Relaxed surfaces of ZrNb7In20 (Amm2)

Miller indices refer to the conventional cell with roughly a = 6.0 Å, b = 14.3 Å, c = 14.3 Å. A slab's termination, or an adsorbate's site, needn't be the most stable one. Unless it was free, the lattice is the bulk crystal's, which may come from another functional.

A (111) slab (40 In, 14 Nb and 2 Zr atoms), relaxed in r2SCAN with the first 24 atoms held:
56
Lattice="10.1169 0 0 0.0039 11.7562 0 0 0 24.8822" pbc="T T F"
Nb 1.811 3.016 10.792
In 2.954 5.897 10.814
Nb 3.238 8.894 10.793
In 2.091 11.743 10.861
In 10.095 5.348 11.132
In 5.048 11.226 11.15
Nb 6.868 1.784 11.521
In 7.159 4.8 11.475
Nb 8.289 7.674 11.515
In 8.004 10.68 11.474
In 4.453 3.533 12.211
In 0.625 9.408 12.229
In 9.459 2.791 12.653
In 5.682 8.682 12.656
In 2.087 1.498 13.415
Zr 1.823 4.531 13.375
In 2.954 7.433 13.409
Nb 3.244 10.42 13.368
In 5.044 0.996 13.729
In 10.095 6.89 13.738
In 8 0.449 14.052
Nb 6.869 3.315 14.095
In 7.159 6.326 14.053
Nb 8.283 9.204 14.088
In 5.666 5.941 7.553
In 9.488 11.588 7.618
In 3.027 4.511 8.13
In 2.014 10.243 8.148
Zr 1.782 1.723 8.305
In 0.078 4.291 8.292
In 4.957 10.12 8.301
Nb 3.299 7.632 8.452
In 7.17 3.404 8.723
In 7.975 9.234 8.73
Nb 6.965 0.425 9.145
Nb 8.177 6.281 9.135
In 0.564 7.829 9.407
In 4.492 2.001 9.462
In 9.455 1.593 10.015
In 5.702 7.464 10.04
In 0.654 10.621 14.849
In 4.418 4.782 14.87
In 9.537 4.423 15.532
In 5.625 10.272 15.478
Nb 3.133 0.068 15.743
Nb 1.933 6.004 15.83
In 2.114 2.962 16.204
In 2.957 8.844 16.154
Nb 6.822 4.571 16.437
Nb 8.338 10.458 16.423
In 5.117 2.135 16.587
In 10.056 8.043 16.617
In 8.057 1.913 16.736
In 7.111 7.776 16.725
In 0.555 0.488 17.268
In 4.486 6.35 17.332

A (111) slab (40 In, 14 Nb and 2 Zr atoms), relaxed in r2SCAN with the first 28 atoms held:
56
Lattice="10.1169 0 0 0.0039 11.7562 0 0 0 24.8822" pbc="T T F"
In 4.486 6.35 6.3
In 0.555 0.488 6.365
In 8.057 1.913 6.896
In 7.111 7.776 6.907
In 5.117 2.135 7.045
In 10.056 8.043 7.015
Nb 6.822 4.571 7.195
Nb 8.338 10.458 7.209
In 2.114 2.962 7.428
In 2.957 8.844 7.478
Nb 1.933 6.004 7.802
Nb 3.133 0.068 7.889
In 9.537 4.423 8.1
In 5.625 10.272 8.154
In 4.418 4.782 8.762
In 0.654 10.621 8.783
Nb 6.869 3.315 9.537
Nb 8.283 9.204 9.544
In 8 0.449 9.58
In 7.159 6.326 9.579
In 5.044 0.996 9.903
In 10.095 6.89 9.894
In 2.087 1.498 10.217
In 2.954 7.433 10.223
Zr 1.823 4.531 10.257
Nb 3.244 10.42 10.264
In 9.459 2.791 10.979
In 5.682 8.682 10.976
In 4.439 3.424 11.499
In 0.628 9.321 11.498
Nb 6.897 1.72 12.134
Nb 8.258 7.616 12.128
In 7.149 4.75 12.189
In 8.02 10.636 12.206
In 10.099 5.321 12.52
In 5.041 11.204 12.51
Nb 1.819 2.979 12.818
Nb 3.231 8.854 12.821
In 2.925 5.86 12.885
In 2.111 11.735 12.886
In 9.466 1.568 13.622
In 5.687 7.42 13.584
In 4.501 1.954 14.242
In 0.554 7.785 14.283
Nb 6.982 0.385 14.512
Nb 8.163 6.238 14.51
In 7.178 3.364 14.933
In 7.967 9.178 14.932
Nb 3.305 7.601 15.192
In 4.967 10.066 15.338
Zr 1.769 1.714 15.359
In 0.079 4.262 15.352
In 2.023 10.199 15.531
In 3.031 4.474 15.551
In 9.5 11.539 16.018
In 5.669 5.93 16.097

A (111) slab with H added as an adsorbate (1 H, 40 In, 14 Nb and 2 Zr atoms), relaxed in r2SCAN with the first 28 atoms held:
57
Lattice="10.1169 0 0 0.0039 11.7562 0 0 0 24.8822" pbc="T T F"
In 5.666 5.941 6.303
In 9.488 11.588 6.368
In 3.027 4.511 6.88
In 2.014 10.243 6.898
In 0.078 4.291 7.042
Zr 1.782 1.723 7.055
In 4.957 10.12 7.051
Nb 3.299 7.632 7.202
In 7.17 3.404 7.473
In 7.975 9.234 7.48
Nb 6.965 0.425 7.895
Nb 8.177 6.281 7.885
In 4.492 2.001 8.212
In 0.564 7.829 8.157
In 9.455 1.593 8.765
In 5.702 7.464 8.79
Nb 1.811 3.016 9.542
Nb 3.238 8.894 9.543
In 2.954 5.897 9.564
In 2.091 11.743 9.611
In 10.095 5.348 9.882
In 5.048 11.226 9.9
In 7.159 4.8 10.225
In 8.004 10.68 10.224
Nb 6.868 1.784 10.271
Nb 8.289 7.674 10.265
In 4.453 3.533 10.961
In 0.625 9.408 10.979
In 9.441 2.873 11.481
In 5.686 8.786 11.504
In 2.076 1.512 12.14
Zr 1.826 4.558 12.136
In 2.947 7.48 12.216
Nb 3.232 10.477 12.154
In 5.058 1.027 12.531
In 10.111 6.925 12.543
Nb 6.858 3.375 12.832
In 7.183 6.36 12.849
Nb 8.308 9.254 12.823
In 7.993 0.482 12.879
In 4.428 4.861 13.576
In 0.659 10.653 13.611
In 9.51 4.466 14.319
In 5.626 10.338 14.318
Nb 3.113 0.12 14.518
Nb 1.948 6.013 14.654
In 2.035 2.96 14.894
In 2.967 8.866 14.932
Nb 6.781 4.644 15.219
Nb 8.361 10.452 15.196
In 5.058 2.282 15.344
In 10.077 8.076 15.402
In 8.018 2.002 15.518
In 7.13 7.787 15.492
In 0.486 0.559 16.026
H 2.524 4.86 16.031
In 4.447 6.203 16.187

A (111) slab with H added as an adsorbate (1 H, 40 In, 14 Nb and 2 Zr atoms), relaxed in r2SCAN with the first 28 atoms held:
57
Lattice="10.1169 0 0 0.0039 11.7562 0 0 0 24.8822" pbc="T T F"
In 4.486 6.35 6.3
In 0.555 0.488 6.365
In 8.057 1.913 6.896
In 7.111 7.776 6.907
In 5.117 2.135 7.045
In 10.056 8.043 7.015
Nb 6.822 4.571 7.195
Nb 8.338 10.458 7.209
In 2.114 2.962 7.428
In 2.957 8.844 7.478
Nb 1.933 6.004 7.802
Nb 3.133 0.068 7.889
In 9.537 4.423 8.1
In 5.625 10.272 8.154
In 4.418 4.782 8.762
In 0.654 10.621 8.783
Nb 6.869 3.315 9.537
Nb 8.283 9.204 9.544
In 8 0.449 9.58
In 7.159 6.326 9.579
In 5.044 0.996 9.903
In 10.095 6.89 9.894
In 2.087 1.498 10.217
In 2.954 7.433 10.223
Zr 1.823 4.531 10.257
Nb 3.244 10.42 10.264
In 9.459 2.791 10.979
In 5.682 8.682 10.976
In 4.438 3.435 11.502
In 0.624 9.322 11.508
In 7.152 4.777 12.14
Nb 8.268 7.615 12.136
Nb 6.897 1.732 12.162
In 7.994 10.635 12.202
In 10.106 5.31 12.544
In 5.038 11.203 12.504
Nb 1.817 2.975 12.815
Nb 3.241 8.846 12.817
In 2.934 5.862 12.888
In 2.108 11.725 12.876
In 9.484 1.516 13.595
In 5.699 7.434 13.598
In 4.469 1.967 14.215
In 0.554 7.765 14.294
Nb 8.156 6.231 14.518
Nb 6.959 0.387 14.57
In 7.129 3.391 14.846
In 7.994 9.231 14.932
Nb 3.301 7.618 15.199
In 0.032 4.146 15.345
In 4.958 10.065 15.344
Zr 1.775 1.661 15.388
In 2.978 4.454 15.534
In 2.009 10.215 15.513
H 7.549 1.506 15.965
In 5.612 5.865 16.075
In 9.418 0.037 16.175

A (111) slab with H added as an adsorbate (1 H, 40 In, 14 Nb and 2 Zr atoms), relaxed in r2SCAN with the first 28 atoms held:
57
Lattice="10.1169 0 0 0.0039 11.7562 0 0 0 24.8822" pbc="T T F"
In 4.486 6.35 6.3
In 0.555 0.488 6.365
In 8.057 1.913 6.896
In 7.111 7.776 6.907
In 5.117 2.135 7.045
In 10.056 8.043 7.015
Nb 6.822 4.571 7.195
Nb 8.338 10.458 7.209
In 2.114 2.962 7.428
In 2.957 8.844 7.478
Nb 1.933 6.004 7.802
Nb 3.133 0.068 7.889
In 9.537 4.423 8.1
In 5.625 10.272 8.154
In 4.418 4.782 8.762
In 0.654 10.621 8.783
Nb 6.869 3.315 9.537
Nb 8.283 9.204 9.544
In 8 0.449 9.58
In 7.159 6.326 9.579
In 5.044 0.996 9.903
In 10.095 6.89 9.894
In 2.087 1.498 10.217
In 2.954 7.433 10.223
Zr 1.823 4.531 10.257
Nb 3.244 10.42 10.264
In 9.459 2.791 10.979
In 5.682 8.682 10.976
In 4.436 3.435 11.493
In 0.623 9.328 11.5
Nb 6.898 1.722 12.122
Nb 8.256 7.607 12.127
In 7.149 4.745 12.205
In 8.015 10.632 12.199
In 10.102 5.32 12.518
In 5.036 11.209 12.513
Nb 1.811 2.985 12.829
Nb 3.223 8.856 12.816
In 2.925 5.867 12.887
In 2.122 11.74 12.88
In 9.473 1.524 13.59
In 5.693 7.433 13.597
In 4.515 1.988 14.202
In 0.556 7.805 14.25
Nb 6.971 0.363 14.516
Nb 8.185 6.225 14.533
In 7.196 3.329 14.945
In 7.968 9.201 14.913
Nb 3.282 7.627 15.188
In 4.932 10.085 15.348
Zr 1.776 1.671 15.404
In 0.086 4.214 15.397
In 3.031 4.482 15.533
In 1.984 10.245 15.543
In 9.386 0.015 16.143
In 5.658 5.897 16.07
H 0.222 2.377 16.394

A (111) slab with N added as an adsorbate (40 In, 1 N, 14 Nb and 2 Zr atoms), relaxed in r2SCAN with the first 28 atoms held:
57
Lattice="10.1169 0 0 0.0039 11.7562 0 0 0 24.8822" pbc="T T F"
In 5.666 5.941 6.303
In 9.488 11.588 6.368
In 3.027 4.511 6.88
In 2.014 10.243 6.898
In 0.078 4.291 7.042
Zr 1.782 1.723 7.055
In 4.957 10.12 7.051
Nb 3.299 7.632 7.202
In 7.17 3.404 7.473
In 7.975 9.234 7.48
Nb 6.965 0.425 7.895
Nb 8.177 6.281 7.885
In 4.492 2.001 8.212
In 0.564 7.829 8.157
In 9.455 1.593 8.765
In 5.702 7.464 8.79
Nb 1.811 3.016 9.542
Nb 3.238 8.894 9.543
In 2.954 5.897 9.564
In 2.091 11.743 9.611
In 10.095 5.348 9.882
In 5.048 11.226 9.9
In 7.159 4.8 10.225
In 8.004 10.68 10.224
Nb 6.868 1.784 10.271
Nb 8.289 7.674 10.265
In 4.453 3.533 10.961
In 0.625 9.408 10.979
In 9.439 2.863 11.479
In 5.679 8.768 11.504
Nb 3.217 10.467 12.149
In 2.074 1.506 12.156
Zr 1.816 4.518 12.153
In 2.943 7.469 12.196
In 5.053 1.005 12.495
In 10.118 6.907 12.543
Nb 6.832 3.367 12.814
In 7.189 6.36 12.845
Nb 8.3 9.242 12.819
In 7.981 0.478 12.889
In 4.446 5.001 13.597
In 0.646 10.665 13.609
In 9.479 4.398 14.204
In 5.628 10.305 14.291
Nb 3.134 0.1 14.514
Nb 1.939 5.975 14.845
In 2.963 8.869 14.887
In 2.006 2.929 15.019
Nb 6.776 4.606 15.226
Nb 8.341 10.439 15.198
In 5.099 2.201 15.263
In 10.039 8.101 15.4
In 7.109 7.691 15.51
In 8.079 1.996 15.559
In 0.502 0.466 16.091
N 2.331 4.957 16.308
In 4.445 5.136 16.733

A (111) slab with N added as an adsorbate (40 In, 1 N, 14 Nb and 2 Zr atoms), relaxed in r2SCAN with the first 28 atoms held:
57
Lattice="10.1169 0 0 0.0039 11.7562 0 0 0 24.8822" pbc="T T F"
In 4.486 6.35 6.3
In 0.555 0.488 6.365
In 8.057 1.913 6.896
In 7.111 7.776 6.907
In 5.117 2.135 7.045
In 10.056 8.043 7.015
Nb 6.822 4.571 7.195
Nb 8.338 10.458 7.209
In 2.114 2.962 7.428
In 2.957 8.844 7.478
Nb 1.933 6.004 7.802
Nb 3.133 0.068 7.889
In 9.537 4.423 8.1
In 5.625 10.272 8.154
In 4.418 4.782 8.762
In 0.654 10.621 8.783
Nb 6.869 3.315 9.537
Nb 8.283 9.204 9.544
In 8 0.449 9.58
In 7.159 6.326 9.579
In 5.044 0.996 9.903
In 10.095 6.89 9.894
In 2.087 1.498 10.217
In 2.954 7.433 10.223
Zr 1.823 4.531 10.257
Nb 3.244 10.42 10.264
In 9.459 2.791 10.979
In 5.682 8.682 10.976
In 4.44 3.432 11.505
In 0.609 9.314 11.515
Nb 6.909 1.715 12.126
Nb 8.242 7.618 12.135
In 7.137 4.755 12.184
In 8.018 10.634 12.201
In 10.093 5.345 12.476
In 5.045 11.22 12.496
Nb 3.223 8.91 12.724
Nb 1.835 2.993 12.836
In 2.911 5.859 12.925
In 2.115 11.733 12.886
In 9.483 1.531 13.602
In 5.66 7.397 13.604
In 4.495 1.973 14.24
In 0.567 7.759 14.337
Nb 6.983 0.386 14.511
Nb 8.158 6.237 14.514
In 7.218 3.346 14.879
In 7.969 9.182 14.939
In 0.133 4.298 15.245
Nb 3.331 7.568 15.3
In 4.95 10.066 15.268
Zr 1.77 1.719 15.376
In 1.983 10.2 15.539
In 9.477 11.559 16.039
In 3.036 4.226 16.18
In 6.002 6.095 16.337
N 3.845 6.186 16.494

A (111) slab with N added as an adsorbate (40 In, 1 N, 14 Nb and 2 Zr atoms), relaxed in r2SCAN with the first 28 atoms held:
57
Lattice="10.1169 0 0 0.0039 11.7562 0 0 0 24.8822" pbc="T T F"
In 5.666 5.941 6.303
In 9.488 11.588 6.368
In 3.027 4.511 6.88
In 2.014 10.243 6.898
In 0.078 4.291 7.042
Zr 1.782 1.723 7.055
In 4.957 10.12 7.051
Nb 3.299 7.632 7.202
In 7.17 3.404 7.473
In 7.975 9.234 7.48
Nb 6.965 0.425 7.895
Nb 8.177 6.281 7.885
In 4.492 2.001 8.212
In 0.564 7.829 8.157
In 9.455 1.593 8.765
In 5.702 7.464 8.79
Nb 1.811 3.016 9.542
Nb 3.238 8.894 9.543
In 2.954 5.897 9.564
In 2.091 11.743 9.611
In 10.095 5.348 9.882
In 5.048 11.226 9.9
In 7.159 4.8 10.225
In 8.004 10.68 10.224
Nb 6.868 1.784 10.271
Nb 8.289 7.674 10.265
In 4.453 3.533 10.961
In 0.625 9.408 10.979
In 9.461 2.88 11.478
In 5.684 8.774 11.498
Zr 1.835 4.559 12.124
Nb 3.21 10.479 12.139
In 2.07 1.527 12.182
In 2.969 7.469 12.221
In 5.046 1.015 12.498
In 10.104 6.912 12.539
Nb 6.878 3.324 12.747
Nb 8.27 9.233 12.847
In 7.986 0.478 12.859
In 7.189 6.349 12.874
In 4.437 4.827 13.634
In 0.634 10.675 13.592
In 9.535 4.45 14.342
In 5.623 10.327 14.282
Nb 3.125 0.107 14.517
Nb 1.94 6.026 14.609
In 2.939 8.902 14.896
In 2.118 3.002 14.991
Nb 8.341 10.474 15.209
In 5.135 2.185 15.289
Nb 6.81 4.63 15.308
In 10.071 8.073 15.366
In 8.109 1.932 15.529
In 7.133 8.032 15.925
In 0.595 0.468 16.071
In 4.163 6.185 16.334
N 6.327 6.114 16.4

A (111) slab with N added as an adsorbate (40 In, 1 N, 14 Nb and 2 Zr atoms), relaxed in r2SCAN with the first 28 atoms held:
57
Lattice="10.1169 0 0 0.0039 11.7562 0 0 0 24.8822" pbc="T T F"
In 4.486 6.35 6.3
In 0.555 0.488 6.365
In 8.057 1.913 6.896
In 7.111 7.776 6.907
In 5.117 2.135 7.045
In 10.056 8.043 7.015
Nb 6.822 4.571 7.195
Nb 8.338 10.458 7.209
In 2.114 2.962 7.428
In 2.957 8.844 7.478
Nb 1.933 6.004 7.802
Nb 3.133 0.068 7.889
In 9.537 4.423 8.1
In 5.625 10.272 8.154
In 4.418 4.782 8.762
In 0.654 10.621 8.783
Nb 6.869 3.315 9.537
Nb 8.283 9.204 9.544
In 8 0.449 9.58
In 7.159 6.326 9.579
In 5.044 0.996 9.903
In 10.095 6.89 9.894
In 2.087 1.498 10.217
In 2.954 7.433 10.223
Zr 1.823 4.531 10.257
Nb 3.244 10.42 10.264
In 9.459 2.791 10.979
In 5.682 8.682 10.976
In 4.453 3.429 11.489
In 0.621 9.349 11.453
Nb 6.912 1.723 12.135
Nb 8.236 7.621 12.113
In 7.134 4.764 12.19
In 8.029 10.641 12.232
In 10.096 5.334 12.525
In 5.05 11.19 12.485
Nb 1.839 2.998 12.839
Nb 3.168 8.867 12.828
In 2.976 5.845 12.857
In 2.116 11.73 12.888
In 9.481 1.568 13.631
In 5.654 7.511 13.623
In 4.502 1.937 14.197
In 0.477 7.93 14.212
Nb 6.98 0.416 14.527
Nb 8.088 6.276 14.497
In 7.21 3.379 14.945
In 7.895 9.198 14.998
Nb 3.113 7.43 15.336
In 4.845 10.247 15.329
Zr 1.788 1.726 15.351
In 0.183 4.451 15.385
In 1.951 10.208 15.558
N 1.684 6.375 15.728
In 3.119 4.357 15.793
In 5.658 5.876 16.058
In 9.46 11.544 16.055

A (111) slab (40 In, 14 Nb and 2 Zr atoms), relaxed in r2SCAN with the first 28 atoms held:
56
Lattice="10.1169 0 0 0.0039 11.7562 0 0 0 24.8822" pbc="T T F"
In 5.666 5.941 6.303
In 9.488 11.588 6.368
In 3.027 4.511 6.88
In 2.014 10.243 6.898
In 0.078 4.291 7.042
Zr 1.782 1.723 7.055
In 4.957 10.12 7.051
Nb 3.299 7.632 7.202
In 7.17 3.404 7.473
In 7.975 9.234 7.48
Nb 6.965 0.425 7.895
Nb 8.177 6.281 7.885
In 4.492 2.001 8.212
In 0.564 7.829 8.157
In 9.455 1.593 8.765
In 5.702 7.464 8.79
Nb 1.811 3.016 9.542
Nb 3.238 8.894 9.543
In 2.954 5.897 9.564
In 2.091 11.743 9.611
In 10.095 5.348 9.882
In 5.048 11.226 9.9
In 7.159 4.8 10.225
In 8.004 10.68 10.224
Nb 6.868 1.784 10.271
Nb 8.289 7.674 10.265
In 4.453 3.533 10.961
In 0.625 9.408 10.979
In 9.443 2.878 11.467
In 5.69 8.784 11.489
Zr 1.825 4.562 12.121
Nb 3.225 10.475 12.144
In 2.077 1.531 12.184
In 2.962 7.478 12.226
In 5.057 1.023 12.516
In 10.107 6.924 12.56
Nb 6.865 3.38 12.833
Nb 8.299 9.254 12.819
In 7.989 0.485 12.862
In 7.179 6.361 12.856
In 4.415 4.811 13.622
In 0.654 10.657 13.602
In 9.544 4.445 14.312
In 5.623 10.307 14.279
Nb 3.128 0.109 14.516
Nb 1.939 6.03 14.602
In 2.115 3.001 14.967
In 2.95 8.899 14.956
Nb 6.821 4.62 15.197
Nb 8.353 10.492 15.183
In 5.118 2.187 15.352
In 10.069 8.09 15.404
In 8.056 1.966 15.515
In 7.129 7.819 15.498
In 0.55 0.532 16.025
In 4.503 6.421 16.059

A (231) slab (80 In, 28 Nb and 4 Zr atoms), relaxed in r2SCAN with the first 50 atoms held:
112
Lattice="11.7562 0 0 -3.0568 20.8787 0 0 0 24.9594" pbc="T T F"
In 1.074 10.057 10.816
Nb 4.08 10.344 10.785
In -0.456 20.496 10.818
Nb 2.546 20.776 10.784
In 3.874 2.457 10.87
In 2.344 12.897 10.872
In 6.954 9.24 11.025
In 5.424 19.68 11.027
Nb 9.97 8.97 11.142
Nb 8.436 19.41 11.139
In 0.528 7.112 11.232
In -1.001 17.552 11.235
Nb 2.861 5.271 11.332
Nb 1.332 15.716 11.33
In 5.858 5.001 11.423
In 4.319 15.445 11.441
In 10.48 1.326 11.617
In 8.962 11.761 11.599
Nb 8.739 3.889 11.684
In 0.013 4.175 11.682
Zr 7.222 14.342 11.687
In -1.502 14.609 11.66
In 8.222 6.8 12.406
In 6.68 17.245 12.428
In 6.408 2.196 12.465
In 3.072 8.099 12.535
In 4.863 12.643 12.494
In 1.543 18.538 12.537
In 1.077 0.253 13.313
Nb 4.083 0.54 13.282
In -0.452 10.693 13.315
Nb 2.549 10.972 13.281
In 2.348 3.093 13.369
In 0.821 13.532 13.367
In 5.428 9.876 13.524
In 3.901 20.315 13.522
Nb 8.439 9.606 13.636
Nb 6.916 20.045 13.639
In -0.998 7.748 13.732
In -2.525 18.186 13.729
Nb 1.335 5.912 13.827
Nb -0.192 16.345 13.829
In 4.322 5.641 13.938
In 2.805 16.076 13.92
In 8.966 1.957 14.096
In 7.427 12.4 14.114
Zr 7.225 4.538 14.184
In 10.258 4.805 14.157
Nb 5.686 14.964 14.181
In 8.716 15.25 14.179
In 7.46 11.699 7.402
In 4.547 17.379 7.731
In 6.065 6.893 7.786
In 2.393 9.519 8.2
In 3.788 12.355 8.224
In 0.842 19.951 8.166
In 5.25 1.915 8.277
In 8.366 8.798 8.323
In 6.879 19.267 8.402
In 1.582 6.377 8.47
Nb 5.372 9.754 8.509
In 0.107 16.827 8.461
Nb 3.771 20.173 8.526
In 5.798 14.817 8.665
In 7.237 4.374 8.784
In -1.443 11.235 8.82
Nb -1.994 18.964 8.839
In 0.132 0.765 8.937
Nb -0.476 8.525 8.861
In 1.538 3.483 9.007
Nb 4.165 4.689 9.034
In -0.03 13.935 9.024
Nb 2.646 15.131 9.032
Zr 10.205 3.36 9.266
Nb 8.673 13.694 9.301
In 7.951 1.586 9.744
In 8.263 16.581 9.654
In 9.678 6.226 9.758
In 4.223 7.498 9.927
In 2.706 17.93 9.941
In 6.305 12.078 9.992
In 4.973 2.794 14.967
In 5.543 17.814 15.03
In 7.03 7.398 15.06
In 3.362 13.277 15.218
In 1.542 8.696 15.277
In 0.017 19.169 15.263
Nb 1.168 11.545 15.525
Nb 2.672 1.156 15.582
In 11.356 0.909 15.938
Nb 7.177 10.185 15.945
Nb 5.623 20.612 15.946
In 9.865 11.336 15.958
In 0.993 3.613 16.138
Nb 0.003 6.335 16.104
In -0.478 14.082 16.067
Nb -1.508 16.778 16.126
In 5.453 0.101 16.247
In 3.996 10.514 16.187
Nb 5.845 5.173 16.542
In 9.654 8.438 16.51
In 8.121 18.881 16.492
In 2.9 6.08 16.625
Zr 4.434 15.605 16.608
In 1.343 16.549 16.554
In 6.097 12.91 16.69
In 7.482 2.491 16.756
In 8.889 5.334 16.799
In 7.481 15.733 16.802
In 3.571 18.491 17.122
In 5.151 8.008 17.17
In 3.826 3.186 17.565

A (231) slab (80 In, 28 Nb and 4 Zr atoms), relaxed in r2SCAN with the first 59 atoms held:
112
Lattice="11.7562 0 0 -3.0568 20.8787 0 0 0 24.9594" pbc="T T F"
In 3.826 3.186 6.144
In 5.151 8.008 6.54
In 3.571 18.491 6.588
In 8.889 5.334 6.91
In 7.481 15.733 6.907
In 7.482 2.491 6.953
In 6.097 12.91 7.02
In 2.9 6.08 7.085
Zr 4.434 15.605 7.101
Nb 5.845 5.173 7.168
In 9.654 8.438 7.2
In 1.343 16.549 7.156
In 8.121 18.881 7.217
In 5.453 0.101 7.462
In 3.996 10.514 7.522
In 0.993 3.613 7.571
Nb 0.003 6.335 7.606
In -0.478 14.082 7.642
Nb -1.508 16.778 7.583
In 11.356 0.909 7.771
Nb 7.177 10.185 7.764
In 9.865 11.336 7.752
Nb 5.623 20.612 7.763
Nb 2.672 1.156 8.127
Nb 1.168 11.545 8.184
In 1.542 8.696 8.432
In 0.017 19.169 8.446
In 3.362 13.277 8.492
In 7.03 7.398 8.649
In 4.973 2.794 8.743
In 5.543 17.814 8.68
Zr 7.225 4.538 9.526
Nb 5.686 14.964 9.529
In 8.716 15.25 9.53
In 8.966 1.957 9.613
In 10.258 4.805 9.552
In 7.427 12.4 9.596
In 4.322 5.641 9.771
In 2.805 16.076 9.789
Nb 1.335 5.912 9.883
Nb -0.192 16.345 9.88
In -0.998 7.748 9.978
In -2.525 18.186 9.98
Nb 8.439 9.606 10.074
Nb 6.916 20.045 10.07
In 5.428 9.876 10.185
In 3.901 20.315 10.187
In 2.348 3.093 10.34
In 0.821 13.532 10.342
In 1.077 0.253 10.396
Nb 4.083 0.54 10.427
In -0.452 10.693 10.394
Nb 2.549 10.972 10.429
In 6.408 2.196 11.244
In 3.072 8.099 11.174
In 4.863 12.643 11.215
In 1.543 18.538 11.172
In 8.222 6.8 11.303
In 6.68 17.245 11.281
Nb 8.799 3.869 12.033
Zr 7.256 14.343 12.024
In 0.037 4.189 12.109
In 10.436 1.294 12.188
In 8.961 11.732 12.207
In -1.457 14.609 12.159
In 5.903 4.971 12.35
In 4.346 15.417 12.319
Nb 2.897 5.24 12.358
Nb 1.367 15.672 12.375
In 0.543 7.106 12.495
In -0.982 17.536 12.496
Nb 9.997 8.978 12.564
Nb 8.463 19.388 12.562
In 5.433 19.688 12.733
In 3.872 2.418 12.838
In 6.962 9.218 12.752
In 1.048 10.069 12.904
Nb 4.098 10.292 12.865
In 2.359 12.857 12.863
In -0.457 20.485 12.893
Nb 2.582 20.711 12.863
In 6.283 12.076 13.711
In 4.237 7.462 13.771
In 2.725 17.89 13.759
In 9.686 6.214 13.949
In 7.921 1.594 13.977
In 8.268 16.569 14.063
Nb 8.665 13.684 14.444
Zr 10.203 3.343 14.486
In 1.552 3.456 14.73
Nb 4.175 4.649 14.676
In 0.002 13.894 14.748
Nb 2.664 15.091 14.692
In 0.147 0.738 14.805
Nb -0.463 8.512 14.858
Nb -1.974 18.942 14.875
In 7.263 4.354 14.998
In -1.438 11.217 14.956
In 5.817 14.796 15.081
In 1.591 6.35 15.243
Nb 5.365 9.725 15.192
Nb 3.775 20.142 15.168
In 0.123 16.796 15.256
In 6.904 19.229 15.326
In 5.243 1.876 15.434
In 8.387 8.765 15.419
In 2.408 9.487 15.483
In 3.803 12.315 15.511
In 0.866 19.914 15.519
In 6.053 6.878 15.944
In 4.54 17.364 15.999
In 7.429 11.671 16.306

A (231) slab with H added as an adsorbate (1 H, 80 In, 28 Nb and 4 Zr atoms), relaxed in r2SCAN with the first 59 atoms held:
113
Lattice="11.7562 0 0 -3.0568 20.8787 0 0 0 24.9594" pbc="T T F"
In 3.826 3.186 6.144
In 5.151 8.008 6.54
In 3.571 18.491 6.588
In 8.889 5.334 6.91
In 7.481 15.733 6.907
In 7.482 2.491 6.953
In 6.097 12.91 7.02
In 2.9 6.08 7.085
Zr 4.434 15.605 7.101
Nb 5.845 5.173 7.168
In 9.654 8.438 7.2
In 1.343 16.549 7.156
In 8.121 18.881 7.217
In 5.453 0.101 7.462
In 3.996 10.514 7.522
In 0.993 3.613 7.571
Nb 0.003 6.335 7.606
In -0.478 14.082 7.642
Nb -1.508 16.778 7.583
In 11.356 0.909 7.771
Nb 7.177 10.185 7.764
In 9.865 11.336 7.752
Nb 5.623 20.612 7.763
Nb 2.672 1.156 8.127
Nb 1.168 11.545 8.184
In 1.542 8.696 8.432
In 0.017 19.169 8.446
In 3.362 13.277 8.492
In 7.03 7.398 8.649
In 4.973 2.794 8.743
In 5.543 17.814 8.68
Zr 7.225 4.538 9.526
Nb 5.686 14.964 9.529
In 8.716 15.25 9.53
In 8.966 1.957 9.613
In 10.258 4.805 9.552
In 7.427 12.4 9.596
In 4.322 5.641 9.771
In 2.805 16.076 9.789
Nb 1.335 5.912 9.883
Nb -0.192 16.345 9.88
In -0.998 7.748 9.978
In -2.525 18.186 9.98
Nb 8.439 9.606 10.074
Nb 6.916 20.045 10.07
In 5.428 9.876 10.185
In 3.901 20.315 10.187
In 2.348 3.093 10.34
In 0.821 13.532 10.342
In 1.077 0.253 10.396
Nb 4.083 0.54 10.427
In -0.452 10.693 10.394
Nb 2.549 10.972 10.429
In 6.408 2.196 11.244
In 3.072 8.099 11.174
In 4.863 12.643 11.215
In 1.543 18.538 11.172
In 8.222 6.8 11.303
In 6.68 17.245 11.281
Nb 8.799 3.873 12.035
Zr 7.248 14.347 12.023
In 0.035 4.194 12.108
In 8.927 11.752 12.124
In 10.43 1.295 12.186
In -1.463 14.611 12.159
In 5.897 4.966 12.335
In 4.343 15.418 12.324
Nb 2.892 5.236 12.352
Nb 1.361 15.668 12.376
In 0.538 7.109 12.495
In -0.984 17.536 12.496
Nb 10.016 9.012 12.602
Nb 8.459 19.387 12.559
In 5.431 19.689 12.734
In 3.872 2.415 12.837
In 6.978 9.229 12.752
In 1.076 10.065 12.902
Nb 4.108 10.284 12.863
In 2.362 12.855 12.858
In -0.458 20.484 12.893
Nb 2.583 20.708 12.863
In 4.289 7.441 13.738
In 6.278 12.077 13.712
In 2.71 17.884 13.766
In 7.923 1.597 13.992
In 9.702 6.227 13.951
In 8.27 16.561 14.079
Nb 8.661 13.664 14.449
Zr 10.206 3.348 14.485
In 1.552 3.439 14.72
Nb 4.176 4.642 14.674
In 0.002 13.876 14.734
Nb 2.656 15.075 14.693
In 0.135 0.735 14.801
Nb -0.429 8.552 14.913
In -1.582 11.221 14.859
Nb -1.976 18.944 14.873
In 7.249 4.378 14.971
In 5.813 14.786 15.085
In 1.61 6.331 15.219
Nb 5.374 9.711 15.189
Nb 3.771 20.137 15.166
In 0.107 16.784 15.259
In 6.905 19.224 15.327
In 5.242 1.873 15.437
In 8.359 8.712 15.426
In 2.479 9.395 15.489
In 3.791 12.291 15.519
In 0.863 19.909 15.522
H -0.281 10.148 15.929
In 5.995 6.873 16.009
In 4.552 17.357 15.983
In 7.391 11.653 16.313
